Relaxed structures from a DFT study of a Ga dangling bond (backed by two As and one O) near the interface of Al2O3 on Ga-terminated GaAs(001)

They can include metastable forms and reference structures, such as a clean host or a free molecule. Learned potentials proposed many of the starting structures, and made any amorphous part.

A reaction's end (Al56As48Ga56H3O95, net moment 1 μB), relaxed in r2SCAN:
258
Lattice="11.3358 0 0 0 11.3358 0 -0.0466 0.1965 31.2178" pbc="T T T"
O 1.763 4.111 0.235
Ga 8.649 8.687 0.16
Ga 2.604 8.775 0.234
Ga 8.153 2.744 0.275
Ga 5.782 5.496 0.325
Ga 0.119 11.191 0.263
Ga 5.26 0.469 0.495
Ga 2.856 2.904 0.988
As 9.777 4.317 1.414
As 1.259 7.136 1.479
As 7.044 7.264 1.486
As 9.867 10.041 1.749
As 4.092 10.054 1.708
As 1.311 1.333 1.891
As 6.955 1.454 1.884
As 4.364 4.437 1.964
Ga 8.441 5.762 2.939
Ga 11.203 2.966 2.989
Ga 2.687 5.832 3.05
Ga 5.597 8.607 3.009
Ga 11.294 8.526 3.052
Ga 8.435 0.037 3.208
Ga 2.768 0.02 3.287
Ga 5.696 2.965 3.339
As 9.837 1.559 4.51
As 1.316 4.341 4.456
As 9.843 7.13 4.46
As 4.154 7.224 4.469
As 6.986 9.953 4.542
As 4.194 1.507 4.615
As 7.125 4.435 4.579
As 1.313 9.927 4.579
Ga 11.251 0.097 5.915
Ga 2.729 2.943 5.943
Ga 11.261 5.745 5.912
Ga 5.582 5.802 5.904
Ga 8.437 8.537 5.922
Ga 5.613 0.075 5.99
Ga 8.468 2.951 5.98
Ga 2.774 8.579 5.977
As 4.18 4.364 7.327
As 9.845 9.999 7.324
As 1.331 1.496 7.357
As 7.033 1.523 7.367
As 9.876 4.348 7.386
As 1.341 7.157 7.357
As 7 7.168 7.367
As 4.18 10.003 7.387
Ga 2.757 0.084 8.788
Ga 8.453 0.084 8.755
Ga 5.587 2.938 8.764
Ga 11.262 2.909 8.789
Ga 8.422 5.744 8.782
Ga 2.777 5.765 8.766
Ga 5.602 8.595 8.796
Ga 11.269 8.602 8.768
As 4.187 1.504 10.181
As 9.849 1.48 10.208
As 1.362 4.336 10.152
As 7.006 4.331 10.212
As 4.17 7.191 10.207
As 9.834 7.186 10.174
As 1.35 10.002 10.225
As 7.041 10.022 10.172
Ga 11.289 5.768 11.542
Ga 5.629 0.087 11.588
Ga 2.746 2.916 11.568
Ga 8.398 2.865 11.625
Ga 5.6 5.789 11.615
Ga 8.429 8.606 11.607
Ga 11.279 0.094 11.651
Ga 2.768 8.591 11.677
As 4.141 4.345 12.949
As 9.889 4.316 12.915
As 1.372 1.536 13.046
As 1.319 7.127 13.046
As 6.979 7.254 13.04
As 4.25 10.036 13.038
As 9.868 9.976 13.049
As 6.986 1.457 13.097
Ga 8.482 5.762 14.235
Ga 2.879 0.165 14.428
Ga 5.483 2.947 14.395
Ga 11.269 2.985 14.432
Ga 2.768 5.7 14.44
Ga 11.301 8.589 14.494
Ga 8.425 11.314 14.493
Ga 5.54 8.608 14.593
As 6.988 4.442 15.567
As 9.866 1.491 15.793
As 9.829 7.043 15.816
As 1.578 9.971 15.77
As 3.998 7.184 15.891
As 4.115 1.646 15.982
As 1.351 4.314 15.95
As 7.08 9.954 16.084
Ga 8.218 2.896 16.88
Ga 0.219 0.194 16.965
Ga 5.619 5.814 17.038
Ga 5.808 0.399 17.217
Ga 0.159 5.98 17.315
Ga 8.207 8.019 17.34
Ga 2.377 2.723 17.595
Ga 2.647 8.579 17.672
O 6.988 1.784 17.878
O 6.666 7.152 17.945
O 0.902 7.682 17.895
H 5.034 4.746 18.035
O 1.285 1.24 18.181
O 8.703 3.7 18.444
O 11.162 10.411 18.42
O 4.315 8.397 18.636
O 4.784 11.232 18.685
Al 11.105 8.705 18.805
O 11.252 5.09 18.919
O 9.428 8.007 18.857
O 2.824 3.887 18.992
O 2.314 9.982 19.21
Al 7.543 2.435 19.491
Al 5.821 7.621 19.532
Al 1.116 11.294 19.548
Al 10.028 3.877 19.667
Al 4.015 9.753 19.78
Al 5.21 0.789 20.102
O 6.39 3.781 20.075
Al 4.387 4.048 20.071
Al 1.385 4.755 20.115
O 4.923 6.063 20.212
O 6.922 0.757 20.311
O 9.133 2.309 20.301
O 0.341 3.171 20.338
O 1.883 6.603 20.273
O 7.345 6.912 20.396
O 6.077 9.309 20.43
Al 8.885 7.69 20.577
O -0.016 8.601 20.584
O 4.354 2.233 20.687
Al 7.238 5.2 20.799
O 10.899 11.285 20.767
O 9.051 4.914 20.854
O 1.86 0.886 20.994
Al 3.467 6.698 21.03
O 8.741 9.368 21.114
O 3.832 8.449 21.156
Al 7.336 10.504 21.197
O 4.283 11.016 21.18
Al 9.741 1.131 21.348
O 3.084 4.657 21.263
Al 0.578 7.076 21.405
Al 10.409 9.806 21.588
Al 0.902 2.213 21.659
O 0.319 5.292 21.651
Al 3.39 1.188 21.82
O 9.894 7.135 22.045
O 8.571 0.248 22.222
Al 5.021 9.281 22.238
Al 9.999 5.261 22.389
O 6.766 5.21 22.518
O 10.774 1.849 22.614
O 2.172 2.742 22.808
O 6.473 10.333 22.837
O 3.548 6.552 22.905
Al 2.982 4.485 23.022
O 1.056 7.684 23.016
O 6.04 7.876 23.023
O 6.679 2.109 23.254
O 9.028 3.854 23.307
Al 5.396 6.188 23.311
O 10.757 9.694 23.322
O 3.991 0.85 23.457
Al 7.237 3.795 23.498
O 4.634 4.368 23.604
O 3.726 9.405 23.6
Al 7.663 0.352 23.752
Al 10.652 7.62 23.826
Al 2.654 7.915 23.79
Al 9.848 2.458 23.999
O 10.64 5.824 24.025
Al 7.141 8.867 24.075
O 1.495 0.69 24.271
Al 5.341 1.62 24.27
Al 0.384 10.671 24.472
Al 3.083 10.893 24.458
Al 1.546 2.572 24.605
O 2.037 4.441 24.555
O 8.252 10.194 24.562
O 8.779 7.812 24.674
O 8.765 1.399 24.84
O 11.167 3.086 24.953
O 1.764 9.694 25.027
O 6.819 4.208 25.147
O 5.302 6.283 25.065
O 6.425 0.5 25.208
Al 5.008 4.453 25.393
Al 10.874 4.803 25.399
O 4.683 2.646 25.514
O 2.332 7.183 25.468
Al 9.483 9.387 25.502
O 11.022 8.172 25.572
O 6.116 8.96 25.612
O 10.612 10.785 25.826
O 3.989 11.392 25.939
Al 2.251 5.461 26.016
Al 1.338 8.46 26.235
O 9.392 5.129 26.328
Al 5.86 7.336 26.324
Al 7.794 1.155 26.419
O 2.031 2.295 26.368
Al 5.652 10.525 26.373
Al 8.966 7.098 26.494
Al 3.709 1.728 26.603
O 3.763 4.861 26.639
Al 7.604 4.57 26.702
O 0.631 5.236 26.735
O 7.343 6.503 26.804
O 7.922 2.785 27.045
O 8.871 8.91 27.092
O 4.627 7.234 27.571
Al 10.541 11.094 27.554
O 6.688 11.492 27.611
O 9.079 0.69 27.804
Al 0.867 2.312 27.764
O 6.057 4.528 27.793
O 2.095 9.004 27.764
O 4.831 9.837 27.848
O 10.674 3.169 27.954
O 9.947 6.916 27.991
O 0.686 0.572 28.059
Al 10.402 5.173 28.094
O 4.348 1.671 28.222
Al 4.517 5.543 28.249
Al 9.021 2.655 28.431
Al 3.759 8.526 28.392
O 11.009 9.695 28.496
O 8.637 4.511 28.761
Al 9.654 8.546 28.761
Al 4.824 11.307 28.78
Al 1.425 10.337 28.92
O 1.879 2.862 29.099
O 3.024 5.431 29.085
Al 7.692 11.454 29.22
Al 6.954 4.854 29.289
O 3.014 11.287 29.299
Al 3.129 1.718 29.536
O 0.097 5.342 29.584
O 5.684 6.029 29.728
O 8.422 9.836 29.708
Al 1.729 4.6 29.777
O 8.307 1.837 29.889
O 3.573 8.464 30.077
O 6.009 11.45 30.088
O 9.776 7.721 30.467
H 10.864 2.303 30.584
H 10.945 3.046 30.663
O 1.181 10.055 30.692
O 6.886 4.208 30.92
O 3.935 1.97 31.058
Ga 10.847 6.257 31.143

A reaction's end (Al56As48Ga56H3O95, net moment 1 μB), relaxed in r2SCAN:
258
Lattice="11.3358 0 0 0 11.3358 0 -0.0466 0.1965 31.2178" pbc="T T T"
O 1.721 4.047 0.247
Ga 8.692 8.715 0.158
Ga 2.567 8.767 0.192
Ga 8.151 2.749 0.254
Ga 5.829 5.565 0.306
H 0.999 0.909 0.431
Ga 5.252 0.468 0.497
Ga 2.93 2.979 1.022
As 9.805 4.313 1.384
As 1.266 7.137 1.478
As 7.086 7.31 1.484
As 4.071 10.048 1.683
As 9.942 10.094 1.729
As 6.955 1.47 1.869
As 4.428 4.524 1.956
As 1.489 1.575 2.251
Ga 8.462 5.773 2.921
Ga 5.61 8.634 2.999
Ga 11.318 8.551 3.042
Ga 11.172 3.094 3.086
Ga 2.713 5.868 3.056
Ga 8.467 0.073 3.18
Ga 5.714 2.994 3.328
Ga 2.849 11.31 3.365
As 9.862 7.156 4.447
As 9.839 1.588 4.526
As 1.342 4.422 4.51
As 4.178 7.256 4.477
As 7.018 9.986 4.523
As 4.244 1.529 4.641
As 7.147 4.455 4.575
As 1.327 9.924 4.605
Ga 11.268 0.121 5.919
Ga 2.747 2.963 5.948
Ga 5.603 5.822 5.903
Ga 11.283 5.819 5.945
Ga 8.451 8.559 5.909
Ga 5.671 0.106 6.005
Ga 8.479 2.979 5.997
Ga 2.801 8.595 6.001
As 4.201 4.386 7.33
As 9.858 10.018 7.323
As 1.348 1.518 7.359
As 7.064 1.551 7.396
As 9.896 4.383 7.387
As 1.366 7.198 7.397
As 7.019 7.191 7.364
As 4.213 10.033 7.388
Ga 2.777 0.105 8.788
Ga 8.478 0.1 8.768
Ga 11.276 2.933 8.788
Ga 5.6 2.961 8.775
Ga 2.797 5.78 8.778
Ga 8.436 5.767 8.785
Ga 5.621 8.614 8.797
Ga 11.282 8.638 8.787
As 4.2 1.523 10.186
As 9.87 1.5 10.213
As 1.376 4.351 10.156
As 7.021 4.354 10.217
As 4.188 7.21 10.21
As 9.846 7.208 10.178
As 1.368 10.03 10.234
As 7.057 10.038 10.176
Ga 11.299 5.783 11.541
Ga 5.64 0.101 11.589
Ga 2.755 2.929 11.573
Ga 8.409 2.879 11.626
Ga 5.613 5.806 11.62
Ga 8.439 8.62 11.612
Ga 11.294 0.115 11.66
Ga 2.779 8.606 11.678
As 9.9 4.329 12.914
As 4.151 4.358 12.949
As 1.328 7.139 13.043
As 6.989 7.268 13.043
As 4.261 10.049 13.038
As 6.995 1.47 13.096
As 1.383 1.551 13.055
As 9.879 9.991 13.05
Ga 8.488 5.769 14.233
Ga 2.885 0.171 14.43
Ga 5.488 2.955 14.395
Ga 11.275 2.997 14.435
Ga 2.773 5.709 14.438
Ga 11.306 8.596 14.492
Ga 8.431 11.324 14.494
Ga 5.546 8.618 14.592
As 6.993 4.449 15.563
As 9.869 1.501 15.793
As 9.833 7.049 15.813
As 1.581 9.975 15.768
As 1.358 4.321 15.95
As 4 7.195 15.885
As 4.12 1.651 15.981
As 7.084 9.959 16.083
Ga 8.214 2.897 16.877
Ga 0.217 0.194 16.961
Ga 5.616 5.818 17.028
Ga 5.804 0.396 17.218
Ga 0.156 5.977 17.312
Ga 8.203 8.02 17.334
Ga 2.376 2.717 17.59
Ga 2.641 8.578 17.669
O 6.985 1.78 17.871
O 6.661 7.155 17.939
O 0.898 7.679 17.89
H 5.027 4.751 18.021
O 1.283 1.235 18.177
O 8.691 3.7 18.444
O 11.157 10.406 18.412
O 4.305 8.387 18.635
O 4.774 11.228 18.683
Al 11.098 8.7 18.799
O 11.243 5.082 18.913
O 9.422 8 18.85
O 2.821 3.878 18.987
O 2.307 9.976 19.206
Al 7.531 2.427 19.486
Al 5.811 7.613 19.527
Al 1.109 11.287 19.543
Al 10.018 3.87 19.663
Al 4.009 9.743 19.779
Al 5.195 0.782 20.105
O 6.374 3.77 20.068
Al 4.375 4.035 20.073
Al 1.374 4.744 20.111
O 4.911 6.053 20.209
O 6.908 0.749 20.304
O 9.122 2.299 20.293
O 0.33 3.16 20.33
O 1.871 6.592 20.267
O 7.333 6.902 20.39
O 6.061 9.299 20.421
Al 8.873 7.679 20.569
O -0.026 8.593 20.576
O 4.339 2.224 20.692
O 9.036 4.903 20.849
Al 7.223 5.19 20.794
O 10.886 11.276 20.759
O 1.847 0.874 20.991
Al 3.455 6.69 21.024
O 8.727 9.358 21.103
O 3.815 8.441 21.156
Al 7.32 10.492 21.189
O 4.27 11.007 21.181
Al 9.725 1.119 21.341
O 3.068 4.645 21.259
Al 0.564 7.065 21.397
O 0.305 5.28 21.643
Al 10.396 9.795 21.579
Al 0.886 2.199 21.652
Al 3.373 1.177 21.824
O 9.883 7.124 22.034
O 8.554 0.236 22.214
Al 5.001 9.273 22.241
Al 9.985 5.248 22.381
O 6.745 5.194 22.511
O 10.758 1.838 22.607
O 2.157 2.725 22.803
O 6.455 10.32 22.828
O 3.533 6.537 22.897
Al 2.964 4.47 23.015
O 1.041 7.672 23.007
O 6.019 7.863 23.018
O 6.657 2.094 23.249
O 9.009 3.841 23.3
Al 5.377 6.173 23.305
O 10.742 9.677 23.311
O 3.971 0.836 23.463
Al 7.218 3.779 23.491
O 4.612 4.348 23.603
O 3.705 9.393 23.603
Al 7.643 0.334 23.743
Al 10.634 7.609 23.813
Al 2.638 7.898 23.782
Al 9.83 2.443 23.992
O 10.626 5.811 24.015
Al 7.123 8.846 24.071
O 1.474 0.676 24.271
Al 5.323 1.606 24.273
O 2.015 4.427 24.545
Al 0.36 10.658 24.467
Al 3.061 10.88 24.466
Al 1.529 2.555 24.601
O 8.23 10.175 24.552
O 8.756 7.792 24.659
O 8.743 1.384 24.826
O 11.148 3.068 24.95
O 1.738 9.684 25.03
O 6.799 4.194 25.139
O 5.281 6.267 25.059
O 6.407 0.481 25.203
Al 4.989 4.436 25.389
Al 10.861 4.789 25.387
O 4.675 2.629 25.526
O 2.308 7.162 25.453
Al 9.457 9.368 25.497
O 10.997 8.153 25.56
O 6.096 8.942 25.609
O 10.573 10.775 25.805
O 3.97 11.377 25.948
Al 2.234 5.443 26.005
Al 1.314 8.436 26.224
O 9.379 5.107 26.314
Al 5.844 7.315 26.319
Al 7.777 1.139 26.407
O 2.022 2.296 26.362
Al 5.636 10.509 26.373
Al 8.948 7.071 26.481
Al 3.693 1.716 26.614
O 3.744 4.846 26.637
Al 7.59 4.55 26.692
O 0.615 5.217 26.73
O 7.324 6.475 26.793
O 7.913 2.771 27.026
O 8.833 8.875 27.076
Al 10.529 11.084 27.537
O 4.611 7.201 27.566
O 6.666 11.486 27.609
O 2.114 8.958 27.737
O 9.06 0.675 27.784
Al 0.857 2.276 27.756
O 6.047 4.502 27.798
O 4.829 9.817 27.854
O 0.715 0.522 27.985
O 10.668 3.136 27.979
O 9.928 6.891 27.98
Al 10.398 5.155 28.09
O 4.304 1.647 28.243
Al 4.511 5.51 28.252
Al 9.003 2.641 28.415
Al 3.768 8.498 28.393
O 11.011 9.639 28.394
O 8.634 4.499 28.741
Al 9.641 8.526 28.733
Al 1.428 10.283 28.843
Al 4.809 11.29 28.785
O 1.836 2.809 29.115
O 3.053 5.336 29.134
Al 7.683 11.444 29.21
Al 6.96 4.859 29.278
O 3.001 11.238 29.317
Al 3.083 1.67 29.568
O 0.104 5.332 29.574
O 5.709 6.054 29.707
O 8.411 9.819 29.691
Al 1.712 4.543 29.791
O 8.26 1.853 29.866
H 10.357 0.427 30.051
O 3.577 8.423 30.078
O 5.997 11.442 30.09
O 9.795 7.728 30.454
O 1.114 9.932 30.579
O 6.915 4.251 30.924
O 3.891 1.949 31.088
Ga 10.865 6.262 31.124
Ga 11.273 11.277 31.207

A reaction's end (Al56As48Ga56H3O95, net moment 1 μB), relaxed in r2SCAN:
258
Lattice="11.3358 0 0 0 11.3358 0 -0.0466 0.1965 31.2178" pbc="T T T"
Ga 8.687 8.71 0.165
Ga 2.58 8.809 0.238
Ga 8.167 2.743 0.26
O 1.734 4.065 0.251
Ga 5.82 5.531 0.33
Ga 0.309 0.019 0.412
Ga 5.262 0.47 0.494
Ga 2.904 2.934 1
As 9.829 4.288 1.39
As 1.266 7.148 1.478
As 7.094 7.283 1.496
As 4.109 10.052 1.716
As 9.94 10.101 1.719
As 6.972 1.454 1.872
As 4.403 4.472 1.965
As 1.446 1.403 2.07
Ga 8.483 5.747 2.926
Ga 11.229 3 3.037
Ga 5.63 8.613 3.014
Ga 11.305 8.55 3.043
Ga 2.711 5.855 3.05
Ga 8.474 0.04 3.192
Ga 5.728 2.973 3.333
Ga 2.865 11.333 3.379
As 9.857 1.565 4.518
As 1.351 4.372 4.479
As 9.873 7.135 4.453
As 4.182 7.236 4.474
As 7.023 9.966 4.54
As 7.158 4.439 4.576
As 1.339 9.918 4.597
As 4.265 1.522 4.661
Ga 11.278 0.102 5.919
Ga 5.611 5.806 5.902
Ga 11.291 5.77 5.925
Ga 8.463 8.539 5.917
Ga 5.674 0.082 6.019
Ga 2.76 2.953 5.955
Ga 8.494 2.959 5.988
Ga 2.802 8.579 5.994
As 4.212 4.373 7.335
As 9.87 10.001 7.326
As 1.356 1.503 7.36
As 7.078 1.533 7.394
As 9.903 4.36 7.388
As 1.37 7.166 7.378
As 7.026 7.174 7.367
As 4.212 10.011 7.392
Ga 2.782 0.089 8.79
Ga 8.489 0.085 8.77
Ga 5.612 2.943 8.773
Ga 11.285 2.915 8.79
Ga 8.445 5.749 8.784
Ga 2.804 5.768 8.777
Ga 5.627 8.598 8.799
Ga 11.292 8.611 8.777
As 4.208 1.509 10.185
As 9.878 1.485 10.217
As 1.383 4.338 10.156
As 7.029 4.339 10.218
As 4.194 7.197 10.213
As 9.853 7.192 10.177
As 1.373 10.01 10.231
As 7.063 10.025 10.176
Ga 11.306 5.771 11.542
Ga 5.648 0.089 11.589
Ga 2.763 2.917 11.572
Ga 8.417 2.867 11.627
Ga 5.62 5.792 11.62
Ga 8.447 8.608 11.611
Ga 11.302 0.099 11.659
Ga 2.786 8.595 11.68
As 4.156 4.348 12.949
As 9.906 4.319 12.916
As 1.334 7.129 13.046
As 6.995 7.257 13.043
As 4.266 10.04 13.04
As 1.389 1.539 13.054
As 7.001 1.459 13.098
As 9.884 9.979 13.051
Ga 8.494 5.761 14.235
Ga 2.893 0.165 14.431
Ga 5.494 2.946 14.395
Ga 11.281 2.987 14.435
Ga 2.78 5.7 14.438
Ga 11.311 8.588 14.494
Ga 8.437 11.315 14.494
Ga 5.552 8.609 14.593
As 6.997 4.443 15.564
As 9.874 1.494 15.794
As 9.835 7.044 15.816
As 1.586 9.971 15.77
As 4.005 7.187 15.886
As 4.123 1.648 15.983
As 1.361 4.316 15.951
As 7.088 9.954 16.084
Ga 8.22 2.894 16.878
Ga 0.222 0.191 16.963
Ga 5.621 5.812 17.031
Ga 5.81 0.395 17.216
Ga 0.16 5.977 17.314
Ga 8.206 8.017 17.337
Ga 2.378 2.719 17.594
Ga 2.644 8.577 17.667
O 6.989 1.78 17.873
O 6.664 7.152 17.942
O 0.902 7.679 17.893
H 5.034 4.745 18.026
O 1.286 1.237 18.18
O 8.696 3.7 18.444
O 11.16 10.407 18.416
O 4.308 8.39 18.634
O 4.779 11.228 18.68
Al 11.103 8.7 18.802
O 11.246 5.086 18.917
O 9.426 8 18.853
O 2.82 3.884 18.991
O 2.31 9.98 19.209
Al 7.535 2.433 19.488
Al 5.812 7.615 19.527
Al 1.111 11.29 19.546
Al 10.02 3.875 19.666
Al 4.011 9.747 19.776
Al 5.2 0.787 20.099
O 6.378 3.776 20.072
Al 4.377 4.045 20.074
Al 1.377 4.749 20.114
O 4.911 6.057 20.211
O 6.912 0.753 20.305
O 9.123 2.306 20.298
O 0.331 3.166 20.336
O 1.872 6.598 20.272
O 7.334 6.907 20.393
O 6.065 9.303 20.423
Al 8.875 7.683 20.571
O -0.023 8.598 20.581
O 4.342 2.228 20.686
Al 7.224 5.196 20.799
O 10.888 11.28 20.763
O 9.038 4.91 20.852
O 1.847 0.881 20.995
Al 3.456 6.696 21.029
O 8.729 9.362 21.104
O 3.82 8.446 21.154
Al 7.322 10.496 21.188
O 4.274 11.012 21.176
Al 9.727 1.124 21.343
O 3.071 4.651 21.264
Al 0.567 7.071 21.402
O 0.307 5.287 21.649
Al 10.396 9.799 21.58
Al 0.888 2.207 21.658
Al 3.379 1.18 21.815
O 9.884 7.131 22.039
O 8.556 0.24 22.215
Al 5.005 9.276 22.239
Al 9.986 5.256 22.384
O 6.744 5.205 22.516
O 10.757 1.844 22.61
O 2.15 2.74 22.812
O 6.458 10.326 22.829
O 3.529 6.55 22.904
Al 2.958 4.481 23.022
O 1.041 7.679 23.013
O 6.021 7.869 23.022
O 6.657 2.109 23.248
O 9.009 3.852 23.304
Al 5.374 6.183 23.313
O 10.739 9.685 23.316
O 3.971 0.846 23.455
Al 7.217 3.793 23.497
O 4.609 4.366 23.606
O 3.71 9.402 23.6
Al 7.642 0.341 23.741
Al 10.639 7.614 23.818
Al 2.635 7.913 23.794
Al 9.827 2.452 23.991
O 10.627 5.818 24.02
Al 7.123 8.855 24.075
O 1.476 0.683 24.269
Al 5.32 1.621 24.265
Al 0.366 10.663 24.464
Al 3.063 10.89 24.456
Al 1.524 2.565 24.606
O 2.013 4.436 24.557
O 8.23 10.186 24.558
O 8.757 7.802 24.665
O 8.741 1.391 24.823
O 11.143 3.076 24.954
O 1.745 9.684 25.019
O 6.792 4.21 25.143
O 5.272 6.282 25.068
O 6.401 0.492 25.196
Al 4.981 4.45 25.394
Al 10.855 4.796 25.392
O 4.66 2.643 25.512
O 2.307 7.177 25.471
Al 9.463 9.376 25.493
O 11.001 8.162 25.565
O 6.093 8.952 25.61
O 10.593 10.773 25.814
O 3.965 11.39 25.939
Al 2.228 5.455 26.017
Al 1.314 8.458 26.236
O 9.371 5.119 26.315
Al 5.833 7.33 26.329
Al 7.768 1.147 26.399
O 2.005 2.288 26.371
Al 5.622 10.518 26.363
Al 8.946 7.083 26.482
Al 3.686 1.727 26.604
O 3.738 4.856 26.646
Al 7.581 4.568 26.698
O 0.607 5.221 26.737
O 7.32 6.497 26.799
O 7.895 2.78 27.02
O 8.853 8.895 27.082
Al 10.512 11.073 27.542
O 4.6 7.224 27.58
O 6.642 11.496 27.602
O 9.037 0.67 27.757
Al 0.843 2.291 27.771
O 6.037 4.523 27.799
O 2.077 9.003 27.761
O 4.81 9.83 27.843
O 10.652 3.149 27.987
O 9.925 6.898 27.982
O 0.657 0.551 28.051
Al 10.392 5.162 28.094
O 4.326 1.678 28.222
Al 4.499 5.531 28.261
Al 8.983 2.658 28.408
Al 3.737 8.526 28.392
O 10.998 9.662 28.471
O 8.616 4.51 28.734
Al 9.636 8.521 28.745
Al 4.806 11.31 28.765
Al 1.405 10.338 28.923
O 1.845 2.838 29.11
O 3.027 5.38 29.124
Al 7.652 11.445 29.194
Al 6.945 4.86 29.287
O 3 11.285 29.287
Al 3.112 1.713 29.542
O 0.092 5.337 29.58
O 5.685 6.04 29.731
O 8.375 9.807 29.686
Al 1.707 4.567 29.795
O 8.262 1.851 29.857
H 9.939 11.167 29.875
H 10.292 0.48 30.071
O 3.53 8.477 30.075
O 5.987 11.447 30.078
O 9.788 7.724 30.46
O 1.164 10.126 30.713
O 6.918 4.237 30.928
O 3.926 1.965 31.061
Ga 10.86 6.26 31.138
